Relaxed structures from a DFT study of Nb on In's site in InAl7N8 (Cm)

They can include metastable forms and reference structures, such as a clean host or a free molecule. Learned potentials proposed many of the starting structures, and made any amorphous part.

A periodic cell (Al28In3N32Nb, charge +2), relaxed in r2SCAN:
64
Lattice="-5.0701 6.3149 5.4776 5.0701 6.3149 -5.4776 -5.1002 6.3149 -5.4806" pbc="T T T"
Al -0.013 11.046 -8.167
N -0.727 9.487 -7.456
Al -2.613 9.48 -7.314
Al -2.521 12.63 -7.302
N -0.593 12.63 -7.294
Al -2.613 15.779 -7.314
N -3.168 6.315 -5.471
N 1.929 6.315 -5.451
Nb 5.044 6.315 -5.469
Al -5.093 9.505 -5.476
N -3.163 9.478 -5.457
In -0.009 9.479 -5.487
N 2.116 9.461 -5.465
In -5.09 12.63 -5.482
N -2.978 12.63 -5.476
Al -5.093 15.754 -5.476
N -3.163 15.781 -5.457
Al -0.041 6.315 -5.449
Al -0.022 12.63 -5.43
N -0.695 7.777 -4.483
N -5.708 7.903 -4.534
Al -2.56 7.931 -4.506
Al 2.493 7.894 -4.523
N -5.748 10.92 -4.466
Al -2.545 11.065 -4.523
Al -2.545 14.195 -4.523
N -5.748 14.339 -4.466
N -5.707 17.357 -4.534
N -0.664 11.171 -4.445
N -3.187 4.716 -2.712
Al -0.023 4.764 -2.733
N 1.904 4.756 -2.727
Al -5.083 7.898 -2.69
N -3.187 7.914 -2.712
Al -0.023 7.866 -2.733
N 1.904 7.874 -2.727
Al -5.101 11.03 -2.724
N -3.175 11.043 -2.707
Al 0.008 11.03 -2.729
Al -5.101 14.23 -2.723
N -3.175 14.217 -2.707
N -0.714 6.315 -1.961
N -5.797 9.457 -1.978
Al -7.594 12.63 -1.868
Al -2.499 3.153 -1.822
N -0.576 3.161 -1.819
Al -2.596 6.315 -1.819
Al -2.5 9.477 -1.822
N -0.576 9.469 -1.819
N -5.686 12.63 -1.811
Al -2.645 12.63 -1.825
N -0.665 12.63 -1.827
N -3.143 6.315 0.03
In -5.079 9.466 -0.009
N -2.954 9.483 0.013
Al -2.527 4.733 0.951
N -5.734 7.774 1.033
Al -2.527 7.897 0.951
Al -7.629 11.013 0.972
Al -2.577 11.051 0.955
N -5.765 11.167 0.994
Al -5.062 7.915 2.749
N -3.166 4.75 2.767
N -3.166 7.879 2.767

A periodic cell (Al28In3N32Nb, atomic moments summing to 1.5 μB), relaxed in r2SCAN:
64
Lattice="-5.0701 6.3149 5.4776 5.0701 6.3149 -5.4776 -5.1002 6.3149 -5.4806" pbc="T T T"
Al -0.008 11.025 -8.189
N -0.729 9.472 -7.436
Al -2.614 9.473 -7.306
Al -2.507 12.63 -7.31
N -0.583 12.63 -7.3
Al -2.614 15.787 -7.306
N -3.124 6.315 -5.464
N 1.986 6.315 -5.453
N -3.153 9.482 -5.456
In -0.005 9.458 -5.482
N 2.11 9.472 -5.47
In -5.071 12.63 -5.489
N -2.96 12.63 -5.475
N -3.153 15.777 -5.455
Al -0.026 6.315 -5.443
Al -5.088 9.487 -5.446
Al -0.025 12.629 -5.44
Al -5.089 15.772 -5.446
N -0.689 7.772 -4.47
Al -2.592 7.868 -4.538
Al 2.555 7.92 -4.505
N -5.724 8.037 -4.453
N -5.747 10.946 -4.474
Al -2.534 11.051 -4.526
N -0.657 11.156 -4.472
Al -2.534 14.208 -4.526
N -5.747 14.313 -4.474
N -5.725 17.222 -4.452
N -3.174 4.714 -2.704
Al -0.025 4.755 -2.729
N 1.897 4.755 -2.713
Al -5.078 7.919 -2.711
N -3.174 7.915 -2.704
Al -0.025 7.874 -2.728
N 1.897 7.875 -2.713
Al -5.112 11.035 -2.725
N -3.191 11.032 -2.718
Al 0.005 11.063 -2.734
Al -5.112 14.224 -2.725
N -3.191 14.228 -2.718
N -0.713 6.314 -1.959
N -5.799 9.473 -1.958
N -0.713 12.63 -1.999
Al -2.606 12.63 -1.861
Al -2.494 3.154 -1.824
N -0.572 3.154 -1.815
Al -2.6 6.315 -1.824
Al -2.494 9.476 -1.825
N -0.572 9.476 -1.816
Al -7.632 12.629 -1.793
N -5.68 12.63 -1.807
N -3.146 6.315 0.027
In -5.075 9.487 -0.004
N -2.96 9.473 0.008
Nb -0.241 12.63 -0.006
Al -7.663 11.077 0.94
Al -2.524 4.738 0.952
N -5.726 7.788 1.006
Al -2.524 7.892 0.952
Al -2.515 11.024 0.973
N -5.759 11.173 1.008
Al -5.064 7.882 2.743
N -3.161 4.749 2.759
N -3.16 7.881 2.759

A periodic cell (Al28In3N32Nb, charge +1, atomic moments summing to 0.8 μB), relaxed in r2SCAN:
64
Lattice="-5.0701 6.3149 5.4776 5.0701 6.3149 -5.4776 -5.1002 6.3149 -5.4806" pbc="T T T"
Al -0.009 11.033 -8.193
N -0.721 9.48 -7.454
Al -2.607 9.475 -7.312
Al -2.507 12.63 -7.311
N -0.582 12.63 -7.311
Al -2.607 15.785 -7.312
N 1.96 6.315 -5.451
Al -5.081 9.51 -5.475
N -3.146 9.48 -5.458
In 0.001 9.476 -5.489
N 2.122 9.468 -5.467
In -5.076 12.63 -5.492
N -2.962 12.63 -5.48
Al -5.081 15.75 -5.474
N -3.146 15.78 -5.458
N -3.111 6.315 -5.441
Al -0.025 6.315 -5.448
Nb 4.995 6.316 -5.446
Al -0.017 12.63 -5.44
N -0.676 7.779 -4.482
Al -2.554 7.901 -4.514
Al 2.531 7.905 -4.52
N -5.699 7.982 -4.528
N -5.741 10.937 -4.472
Al -2.533 11.059 -4.525
N -0.654 11.168 -4.458
Al -2.533 14.201 -4.526
N -5.741 14.322 -4.472
N -5.7 17.278 -4.529
N -3.178 4.713 -2.709
Al -0.013 4.758 -2.738
N 1.913 4.754 -2.725
Al -5.079 7.912 -2.714
N -3.177 7.917 -2.709
Al -0.013 7.872 -2.737
N 1.913 7.876 -2.725
Al -5.1 11.036 -2.727
N -3.179 11.036 -2.715
Al 0.005 11.062 -2.723
Al -5.1 14.223 -2.727
N -3.179 14.224 -2.715
N -0.706 6.315 -1.968
N -5.791 9.465 -1.976
N -0.707 12.629 -1.891
Al -2.49 3.154 -1.825
N -0.566 3.161 -1.826
Al -2.593 6.315 -1.825
Al -2.49 9.475 -1.825
N -0.566 9.469 -1.826
Al -7.61 12.63 -1.815
N -5.676 12.63 -1.809
Al -2.621 12.63 -1.841
N -3.14 6.315 0.025
In -5.069 9.468 -0.011
N -2.948 9.476 0.01
Al -2.521 4.739 0.954
N -5.724 7.776 1.02
Al -2.521 7.891 0.954
Al -7.625 11.044 0.964
Al -2.539 11.04 0.957
N -5.746 11.165 0.995
N -3.161 4.755 2.769
Al -5.065 7.882 2.754
N -3.161 7.875 2.769

A periodic cell (Al56In7N64Nb, charge +2), relaxed in r2SCAN:
128
Lattice="-10.1702 -6.3149 -0.003 10.1702 -6.3149 0.003 0.0301 -6.3149 10.9582" pbc="T T T"
In -5.08 -9.459 -0.001
N -2.955 -9.478 0.011
N 1.923 -9.471 0.024
Al -0.007 -9.439 0.007
N -8.256 -6.315 0.005
Al -5.1 -6.314 0.034
N -3.156 -6.315 0.026
In 0.015 -6.316 0.001
N 2.127 -6.315 0.006
Al 5.046 -6.315 0.036
N 7.036 -6.315 0.029
Nb 10.127 -6.316 0.006
In -5.08 -3.17 -0.002
N -2.955 -3.152 0.011
Al -0.006 -3.192 0.006
N 1.923 -3.159 0.024
Al -2.591 -11.048 0.96
N -0.62 -11.045 0.954
Al 2.528 -11.014 0.979
N -0.656 -8.019 1.014
Al -7.643 -7.931 0.975
Al -2.536 -7.893 0.96
Al 2.557 -7.885 0.962
Al 7.579 -7.896 0.963
N -5.782 -7.766 1.002
N 4.439 -7.785 1.016
N -5.782 -4.863 1.002
N 4.439 -4.844 1.016
Al -2.536 -4.736 0.959
Al 2.557 -4.745 0.962
N -0.655 -4.611 1.014
N -0.62 -1.585 0.953
Al 0.001 -14.221 2.799
N -3.17 -11.07 2.758
Al 5.066 -11.074 2.756
Al 0.001 -11.039 2.799
N 1.896 -11.033 2.766
N -8.274 -7.911 2.763
Al -5.104 -7.871 2.752
N -3.187 -7.876 2.756
Al -0.001 -7.909 2.758
N 1.911 -7.911 2.761
Al 5.073 -7.876 2.765
N 7 -7.874 2.762
N -3.187 -4.753 2.755
Al 5.073 -4.754 2.765
Al -0.001 -4.721 2.758
N 1.911 -4.719 2.762
N -0.716 -9.477 3.504
N -5.803 -6.315 3.52
N 4.378 -6.315 3.524
N -0.716 -3.153 3.504
Al -2.502 -12.629 3.663
N -0.578 -12.63 3.658
Al 2.489 -12.63 3.666
Al -7.578 -9.481 3.66
N -5.659 -9.47 3.658
Al -2.609 -9.467 3.653
Al 2.592 -9.463 3.663
N 4.511 -9.474 3.661
Al 7.561 -9.477 3.656
Al -2.504 -6.314 3.653
N -0.578 -6.315 3.661
Al 2.489 -6.315 3.655
N -2.957 -12.63 5.486
Al -0.012 -12.63 5.524
N 1.936 -12.63 5.507
N -8.048 -9.472 5.484
Al -5.095 -9.471 5.513
N -3.141 -9.471 5.505
In 0.011 -9.467 5.472
N 2.122 -9.473 5.487
Al 5.075 -9.473 5.516
N 7.029 -9.473 5.508
In -5.068 -6.315 5.473
N -2.954 -6.315 5.484
Al -0.005 -6.315 5.513
N 1.942 -6.315 5.506
In 5.102 -6.315 5.481
In 0.011 -3.163 5.472
Al -2.527 -14.206 6.435
Al 2.564 -14.209 6.434
Al -2.527 -11.053 6.435
Al 2.565 -11.051 6.433
Al 7.643 -11.053 6.432
Al -7.605 -11.048 6.421
Al -2.527 -7.891 6.429
Al 2.565 -7.897 6.424
N -0.646 -14.1 6.492
N -0.646 -11.159 6.492
N -5.731 -10.938 6.493
N 4.443 -10.937 6.495
N -5.727 -8.007 6.492
N 4.439 -8.007 6.497
N -0.646 -7.77 6.509
N -0.646 -4.859 6.509
Al 0.027 -17.341 8.222
N -3.17 -14.225 8.247
Al 0.011 -14.183 8.229
N 1.923 -14.188 8.243
N -8.248 -11.063 8.243
Al 0.011 -11.077 8.228
N 1.923 -11.072 8.243
Al -5.085 -11.033 8.234
N -3.17 -11.034 8.247
Al 5.091 -11.032 8.233
N 7.02 -11.038 8.25
Al -5.079 -7.912 8.23
N -3.15 -7.907 8.247
Al 0.027 -7.918 8.222
N 1.922 -7.882 8.246
Al 5.085 -7.911 8.237
N -0.69 -12.63 9.006
N -5.772 -9.471 9.004
N 4.398 -9.474 9.007
Al -2.482 -15.78 9.128
N -0.557 -15.787 9.146
Al 2.515 -15.774 9.126
Al -7.577 -12.63 9.086
Al -2.578 -12.63 9.128
Al 2.616 -12.63 9.129
N 4.544 -12.629 9.147
Al 7.539 -12.63 9.133
Al -2.482 -9.479 9.129
N -0.557 -9.472 9.145
Al 2.515 -9.486 9.126
N -0.644 -6.315 9.128
N -5.675 -12.629 9.161

A periodic cell (Al56In7N64Nb, atomic moments summing to 1.5 μB), relaxed in r2SCAN:
128
Lattice="-10.1702 -6.3149 -0.003 10.1702 -6.3149 0.003 0.0301 -6.3149 10.9582" pbc="T T T"
In -5.089 -9.455 0.004
N -2.972 -9.466 0.009
Al 0.001 -9.451 0.038
N 1.939 -9.458 0.026
N -8.209 -6.314 0.015
Al -5.126 -6.315 0.037
N -3.17 -6.315 0.027
N 2.13 -6.315 0.007
Al 5.098 -6.315 0.038
N 7.095 -6.315 0.026
In -5.089 -3.174 0.004
N -2.972 -3.165 0.009
Al 0.001 -3.179 0.038
N 1.939 -3.172 0.026
Al 2.489 -11.074 0.948
Al -7.681 -7.87 0.944
Al -2.525 -11.022 0.971
N -0.635 -10.909 1.028
N -0.66 -7.997 1.014
Al -2.537 -7.888 0.955
Al 2.567 -7.888 0.957
Al 7.645 -7.923 0.975
N -5.784 -7.77 1.012
N 4.451 -7.775 1.014
N -5.784 -4.859 1.012
N 4.451 -4.853 1.013
Al -2.536 -4.742 0.954
Al 2.567 -4.742 0.957
N -0.659 -4.633 1.014
N -0.636 -1.72 1.028
Al -5.108 -7.873 2.75
N -3.171 -11.067 2.768
Al 5.062 -11.072 2.753
Al 0.006 -11.024 2.773
N 1.909 -11.029 2.779
N -8.262 -7.916 2.776
N -3.187 -7.875 2.759
Al -0.004 -7.91 2.755
N 1.914 -7.909 2.763
Al 5.085 -7.875 2.761
N 7 -7.878 2.771
N -3.187 -4.755 2.759
Al 5.084 -4.754 2.761
Al -0.004 -4.721 2.755
N 1.915 -4.721 2.763
Al 0.006 -1.605 2.773
N -0.71 -9.466 3.528
N -5.797 -6.315 3.528
N 4.383 -6.315 3.526
N -0.71 -3.164 3.527
Al -2.494 -6.315 3.65
Al -2.486 -12.63 3.654
N -0.567 -12.63 3.665
Al 2.486 -12.63 3.657
Al -7.573 -9.474 3.653
N -5.653 -9.474 3.662
Al -2.599 -9.467 3.656
Al 2.598 -9.47 3.656
N 4.517 -9.47 3.665
Al 7.572 -9.478 3.659
N -0.57 -6.315 3.663
Al 2.493 -6.315 3.655
In -5.06 -12.63 5.478
N -2.949 -12.63 5.484
Al -0.007 -12.63 5.52
N 1.944 -12.63 5.511
In -10.145 -9.471 5.475
N -8.034 -9.472 5.485
Al -5.093 -9.473 5.515
N -3.142 -9.474 5.506
In 0.026 -9.476 5.478
N 2.137 -9.473 5.488
Al 5.077 -9.471 5.518
N 7.028 -9.471 5.509
In -5.061 -6.315 5.478
N -2.95 -6.315 5.484
Al -0.007 -6.315 5.514
N 1.946 -6.315 5.506
Al -2.524 -14.206 6.438
Al 2.567 -14.209 6.437
Al -7.603 -11.05 6.434
Al -2.524 -11.053 6.438
Al 2.567 -11.051 6.437
Al 7.651 -11.049 6.432
Al -2.519 -7.895 6.429
Al 2.567 -7.894 6.437
N -0.643 -14.096 6.497
N -0.644 -11.164 6.498
N -5.726 -10.939 6.494
N 4.445 -10.938 6.498
N -5.725 -8.006 6.495
N 4.444 -8.005 6.497
N -0.642 -7.785 6.487
N -0.643 -4.846 6.488
N -3.169 -14.223 8.246
Al 0.012 -14.187 8.238
N 1.928 -14.188 8.246
N -8.245 -11.061 8.236
Al 0.011 -11.072 8.238
N 1.928 -11.072 8.246
Al -5.091 -11.039 8.242
N -3.169 -11.037 8.247
Al 5.098 -11.028 8.238
N 7.011 -11.027 8.241
Al -5.073 -7.916 8.235
N -3.159 -7.917 8.237
Al 0.022 -7.886 8.222
N 1.925 -7.884 8.239
Al 5.079 -7.905 8.245
Al 0.022 -4.744 8.222
N -0.694 -12.63 9.007
N -5.775 -9.47 9.004
N 4.395 -9.474 9.007
N -0.688 -6.315 8.968
Al -2.477 -15.784 9.137
N -0.553 -15.787 9.146
Al 2.508 -15.786 9.133
Al -2.585 -12.63 9.136
Al 2.623 -12.63 9.136
Al 7.59 -12.63 9.1
Al -2.478 -9.476 9.137
N -0.554 -9.473 9.146
Al 2.508 -9.474 9.133
Al -7.622 -12.63 9.166
N -5.677 -12.63 9.155
N 4.551 -12.63 9.15
In 0.05 -12.63 10.955
Nb 9.959 -12.63 10.954

A periodic cell (Al56In7N64Nb, charge +1, atomic moments summing to 0.8 μB), relaxed in r2SCAN:
128
Lattice="-10.1702 -6.3149 -0.003 10.1702 -6.3149 0.003 0.0301 -6.3149 10.9582" pbc="T T T"
In -5.08 -9.46 -0.001
N -2.958 -9.472 0.01
N 1.937 -9.466 0.027
Al 0.002 -9.43 0.009
N -8.215 -6.316 0.043
Al -5.107 -6.315 0.036
N -3.159 -6.315 0.026
N 2.132 -6.315 0.008
Al 5.074 -6.315 0.038
N 7.063 -6.315 0.032
Nb 10.073 -6.318 0.034
In -5.08 -3.17 0
N -2.957 -3.158 0.011
Al 0.002 -3.201 0.008
N 1.937 -3.165 0.027
Al -2.553 -11.036 0.961
N -0.614 -10.962 0.955
Al 2.522 -11.045 0.974
N -0.654 -8.005 1.011
Al -7.647 -7.901 0.971
Al -2.532 -7.889 0.956
Al 2.565 -7.886 0.961
Al 7.617 -7.909 0.964
N -5.774 -7.77 1.007
N 4.448 -7.781 1.013
N -5.775 -4.86 1.007
N 4.448 -4.848 1.013
Al -2.532 -4.741 0.956
Al 2.565 -4.744 0.961
N -0.653 -4.625 1.011
N -0.612 -1.669 0.958
N -3.162 -11.067 2.758
Al 5.067 -11.072 2.754
Al -0.002 -11.028 2.772
N 1.899 -11.027 2.776
N -8.271 -7.918 2.773
Al -5.103 -7.872 2.752
N -3.185 -7.874 2.756
Al 0 -7.905 2.752
N 1.915 -7.909 2.765
Al 5.085 -7.877 2.759
N 7.009 -7.878 2.761
Al 10.169 -7.917 2.778
N -3.186 -4.756 2.756
Al 5.084 -4.752 2.759
Al 0 -4.725 2.752
N 1.915 -4.722 2.765
N -0.71 -9.471 3.508
N -5.801 -6.315 3.521
N 4.389 -6.315 3.525
N -0.71 -3.159 3.508
N -0.571 -12.629 3.647
Al -2.495 -6.315 3.649
Al -2.492 -12.629 3.654
Al 2.487 -12.63 3.66
Al -7.572 -9.481 3.659
N -5.653 -9.473 3.662
Al -2.601 -9.464 3.651
Al 2.598 -9.464 3.662
N 4.518 -9.471 3.665
Al 7.569 -9.481 3.654
N -0.57 -6.315 3.664
Al 2.498 -6.315 3.658
In -5.063 -12.63 5.481
N -2.95 -12.63 5.48
Al -0.007 -12.629 5.516
N 1.942 -12.63 5.506
N -8.041 -9.476 5.487
Al -5.093 -9.472 5.517
N -3.139 -9.471 5.502
In 0.017 -9.467 5.475
N 2.129 -9.469 5.489
Al 5.077 -9.472 5.519
N 7.031 -9.473 5.505
In -5.065 -6.315 5.473
N -2.953 -6.315 5.48
Al -0.008 -6.314 5.516
N 1.943 -6.315 5.509
In 0.017 -3.163 5.475
Al -2.526 -14.206 6.434
Al 2.564 -14.21 6.435
Al -7.607 -11.052 6.436
Al -2.526 -11.052 6.434
Al 7.644 -11.053 6.432
Al 2.564 -11.049 6.435
Al -2.526 -7.891 6.429
Al 2.563 -7.893 6.439
N -0.645 -14.096 6.487
N -0.646 -11.162 6.487
N -5.73 -10.938 6.497
N 4.443 -10.938 6.495
N -5.728 -8.006 6.493
N 4.439 -8.006 6.5
N -0.647 -7.774 6.504
N -0.647 -4.855 6.505
N -3.168 -14.222 8.245
Al 0.014 -14.183 8.226
N 1.929 -14.19 8.245
Al 0.013 -11.076 8.226
N 1.928 -11.069 8.244
Al 10.184 -11.055 8.237
Al -5.087 -11.037 8.24
N -3.168 -11.037 8.245
Al 5.095 -11.03 8.235
N 7.014 -11.03 8.245
Al -5.076 -7.914 8.232
N -3.156 -7.914 8.242
Al 0.013 -7.886 8.235
Al 5.083 -7.906 8.243
N -8.253 -11.07 8.251
N 1.916 -7.875 8.253
N -0.692 -12.629 9.001
N -5.773 -9.471 9.004
N 4.397 -9.473 9.007
Al -2.479 -15.78 9.13
N -0.555 -15.781 9.138
Al 2.513 -15.782 9.131
Al -2.58 -12.63 9.132
Al 2.619 -12.63 9.133
N 4.547 -12.629 9.148
Al 7.56 -12.629 9.119
Al -2.48 -9.479 9.13
N -0.555 -9.477 9.137
Al 2.513 -9.477 9.131
N -0.693 -6.312 9.073
Al -7.603 -12.63 9.151
N -5.677 -12.629 9.16
In 0.05 -12.631 10.949

A periodic cell (Al28In3N32Nb, charge +2), relaxed in HSE06:
64
Lattice="-5.0701 6.3149 5.4776 5.0701 6.3149 -5.4776 -5.1002 6.3149 -5.4806" pbc="T T T"
Al -0.014 11.045 -8.166
N -0.725 9.486 -7.451
Al -2.614 9.481 -7.313
Al -2.523 12.63 -7.303
N -0.595 12.63 -7.296
Al -2.614 15.778 -7.313
N -3.182 6.315 -5.471
N 1.937 6.315 -5.451
Nb 5.047 6.314 -5.471
Al -5.095 9.509 -5.476
N -3.164 9.476 -5.457
In -0.008 9.479 -5.486
N 2.112 9.462 -5.464
In -5.091 12.63 -5.48
N -2.983 12.63 -5.476
Al -5.095 15.751 -5.477
N -3.164 15.783 -5.457
Al -0.036 6.315 -5.446
Al -0.024 12.63 -5.43
N -0.695 7.779 -4.487
N -5.698 7.89 -4.543
Al -2.561 7.932 -4.504
Al 2.495 7.895 -4.525
N -5.747 10.924 -4.466
Al -2.547 11.064 -4.523
Al -2.547 14.195 -4.523
N -5.747 14.335 -4.466
N -5.699 17.369 -4.542
N -0.664 11.168 -4.448
N -3.187 4.716 -2.711
Al -0.024 4.765 -2.736
N 1.906 4.755 -2.729
Al -5.084 7.9 -2.688
N -3.187 7.913 -2.712
Al -0.024 7.864 -2.735
N 1.906 7.875 -2.729
Al -5.101 11.031 -2.722
N -3.173 11.044 -2.706
Al 0.006 11.027 -2.731
Al -5.101 14.229 -2.722
N -3.173 14.215 -2.706
N -0.711 6.315 -1.956
N -5.796 9.458 -1.974
Al -7.596 12.63 -1.87
Al -2.5 3.152 -1.821
N -0.577 3.162 -1.819
Al -2.595 6.315 -1.818
Al -2.5 9.477 -1.821
N -0.577 9.467 -1.819
N -5.688 12.63 -1.805
Al -2.642 12.63 -1.824
N -0.653 12.63 -1.811
N -3.144 6.315 0.03
In -5.078 9.466 -0.009
N -2.958 9.483 0.013
Al -2.528 4.734 0.95
N -5.734 7.777 1.029
Al -2.529 7.896 0.95
Al -7.631 11.013 0.973
Al -2.575 11.05 0.953
N -5.765 11.165 0.99
Al -5.064 7.917 2.746
N -3.167 4.75 2.768
N -3.167 7.88 2.768

A periodic cell (Al28In3N32Nb, charge +1, net moment 1 μB), relaxed in HSE06:
64
Lattice="-5.0701 6.3149 5.4776 5.0701 6.3149 -5.4776 -5.1002 6.3149 -5.4806" pbc="T T T"
Al -0.01 11.03 -8.189
N -0.721 9.477 -7.449
Al -2.61 9.474 -7.311
Al -2.51 12.63 -7.31
N -0.585 12.63 -7.315
Al -2.61 15.786 -7.311
Al -5.085 9.514 -5.474
N -3.148 9.479 -5.458
In 0.001 9.477 -5.489
N 2.117 9.472 -5.468
In -5.077 12.63 -5.491
N -2.969 12.63 -5.481
Al -5.085 15.746 -5.474
N -3.148 15.781 -5.457
N -3.12 6.315 -5.445
Al -0.017 6.315 -5.444
N 1.971 6.315 -5.448
Nb 4.999 6.315 -5.442
Al -0.021 12.629 -5.443
N -0.674 7.781 -4.486
Al -2.555 7.9 -4.514
Al 2.531 7.909 -4.523
N -5.693 7.973 -4.532
N -5.742 10.942 -4.471
Al -2.536 11.059 -4.526
N -0.655 11.165 -4.462
Al -2.536 14.201 -4.526
N -5.742 14.317 -4.471
N -5.694 17.287 -4.533
N -3.177 4.713 -2.709
Al -0.012 4.759 -2.74
N 1.916 4.753 -2.728
Al -5.08 7.915 -2.711
N -3.177 7.916 -2.709
Al -0.013 7.87 -2.74
N 1.916 7.877 -2.728
Al -5.099 11.037 -2.725
N -3.176 11.039 -2.714
Al 0.003 11.059 -2.727
Al -5.099 14.222 -2.725
N -3.176 14.221 -2.714
N -0.703 6.315 -1.964
N -5.792 9.468 -1.971
N -0.693 12.629 -1.878
Al -2.491 3.153 -1.825
N -0.567 3.162 -1.826
Al -2.593 6.315 -1.825
Al -2.491 9.477 -1.825
N -0.567 9.467 -1.826
Al -7.607 12.63 -1.816
N -5.675 12.63 -1.803
Al -2.614 12.63 -1.838
N -3.142 6.315 0.024
In -5.069 9.468 -0.011
N -2.954 9.473 0.01
Al -2.524 4.741 0.955
N -5.725 7.779 1.015
Al -2.523 7.889 0.955
Al -7.625 11.044 0.964
Al -2.538 11.036 0.955
N -5.744 11.163 0.991
N -3.161 4.756 2.77
Al -5.067 7.885 2.75
N -3.161 7.874 2.77

A periodic cell (Al28In3N32Nb, net moment 2 μB), relaxed in HSE06:
64
Lattice="-5.0701 6.3149 5.4776 5.0701 6.3149 -5.4776 -5.1002 6.3149 -5.4806" pbc="T T T"
Al -0.01 11.022 -8.189
N -0.729 9.468 -7.431
Al -2.617 9.471 -7.304
Al -2.511 12.629 -7.311
N -0.588 12.63 -7.307
Al -2.617 15.788 -7.305
N -3.117 6.315 -5.461
N 2.002 6.315 -5.451
N -3.156 9.479 -5.454
In -0.005 9.461 -5.481
N 2.105 9.477 -5.47
In -5.074 12.63 -5.488
N -2.968 12.63 -5.476
N -3.155 15.781 -5.454
Al -0.015 6.315 -5.437
Al -5.093 9.492 -5.445
Al -0.03 12.63 -5.446
Al -5.092 15.767 -5.445
N -0.683 7.776 -4.473
Al -2.587 7.869 -4.535
Al 2.553 7.925 -4.508
N -5.722 8.026 -4.46
N -5.748 10.951 -4.471
Al -2.539 11.051 -4.528
N -0.659 11.155 -4.477
Al -2.539 14.209 -4.528
N -5.748 14.308 -4.471
N -5.722 17.233 -4.46
N -3.175 4.714 -2.703
Al -0.025 4.756 -2.729
N 1.899 4.752 -2.715
Al -5.081 7.923 -2.711
N -3.175 7.916 -2.704
Al -0.024 7.874 -2.729
N 1.899 7.877 -2.715
Al -5.111 11.039 -2.723
N -3.189 11.033 -2.719
Al 0.004 11.061 -2.739
Al -5.112 14.221 -2.723
N -3.19 14.226 -2.719
N -0.71 6.315 -1.954
N -5.799 9.477 -1.954
N -0.706 12.629 -1.988
Al -2.604 12.63 -1.861
Al -2.494 3.152 -1.825
N -0.572 3.153 -1.816
Al -2.6 6.315 -1.825
Al -2.494 9.477 -1.824
N -0.572 9.476 -1.816
Al -7.629 12.63 -1.79
N -5.678 12.629 -1.797
N -3.15 6.315 0.025
In -5.075 9.483 -0.004
N -2.965 9.468 0.008
Nb -0.231 12.63 -0.01
Al -7.657 11.075 0.943
Al -2.527 4.741 0.953
N -5.73 7.789 1.001
Al -2.527 7.888 0.953
Al -2.516 11.02 0.97
N -5.752 11.169 1.004
Al -5.067 7.882 2.739
N -3.16 4.752 2.761
N -3.161 7.879 2.761

A periodic cell (Al28In3N32Nb, charge +2), relaxed in DD-RSH-CAM:
64
Lattice="-5.0701 6.3149 5.4776 5.0701 6.3149 -5.4776 -5.1002 6.3149 -5.4806" pbc="T T T"
Al -0.012 11.046 -8.165
N -0.724 9.489 -7.453
Al -2.612 9.482 -7.315
Al -2.522 12.63 -7.302
N -0.594 12.63 -7.292
Al -2.612 15.778 -7.315
N -3.183 6.315 -5.47
N 1.928 6.315 -5.451
Nb 5.048 6.315 -5.468
Al -5.093 9.508 -5.477
N -3.161 9.48 -5.457
In -0.012 9.479 -5.485
N 2.111 9.459 -5.464
In -5.092 12.63 -5.481
N -2.982 12.63 -5.476
Al -5.093 15.752 -5.477
N -3.161 15.779 -5.457
Al -0.046 6.315 -5.448
Al -0.022 12.63 -5.426
N -0.698 7.779 -4.486
N -5.699 7.891 -4.541
Al -2.562 7.933 -4.503
Al 2.494 7.892 -4.525
N -5.745 10.922 -4.468
Al -2.543 11.068 -4.522
Al -2.543 14.191 -4.522
N -5.745 14.338 -4.468
N -5.699 17.369 -4.541
N -0.662 11.169 -4.444
N -3.186 4.715 -2.71
Al -0.026 4.767 -2.737
N 1.905 4.755 -2.73
Al -5.082 7.898 -2.687
N -3.186 7.915 -2.71
Al -0.026 7.863 -2.737
N 1.905 7.874 -2.73
Al -5.103 11.028 -2.725
N -3.174 11.045 -2.706
Al 0.008 11.027 -2.73
Al -5.103 14.232 -2.725
N -3.174 14.214 -2.706
N -0.711 6.315 -1.958
N -5.794 9.456 -1.976
Al -7.599 12.63 -1.872
Al -2.5 3.151 -1.819
N -0.577 3.163 -1.82
Al -2.594 6.315 -1.82
Al -2.5 9.479 -1.819
N -0.577 9.467 -1.82
N -5.692 12.63 -1.81
Al -2.646 12.63 -1.821
N -0.654 12.63 -1.811
N -3.14 6.315 0.03
In -5.082 9.466 -0.008
N -2.959 9.485 0.014
Al -2.525 4.73 0.949
Al -2.525 7.9 0.949
N -5.732 7.776 1.033
Al -7.631 11.011 0.974
Al -2.576 11.052 0.952
N -5.768 11.166 0.991
Al -5.062 7.918 2.747
N -3.166 4.748 2.765
N -3.166 7.881 2.765
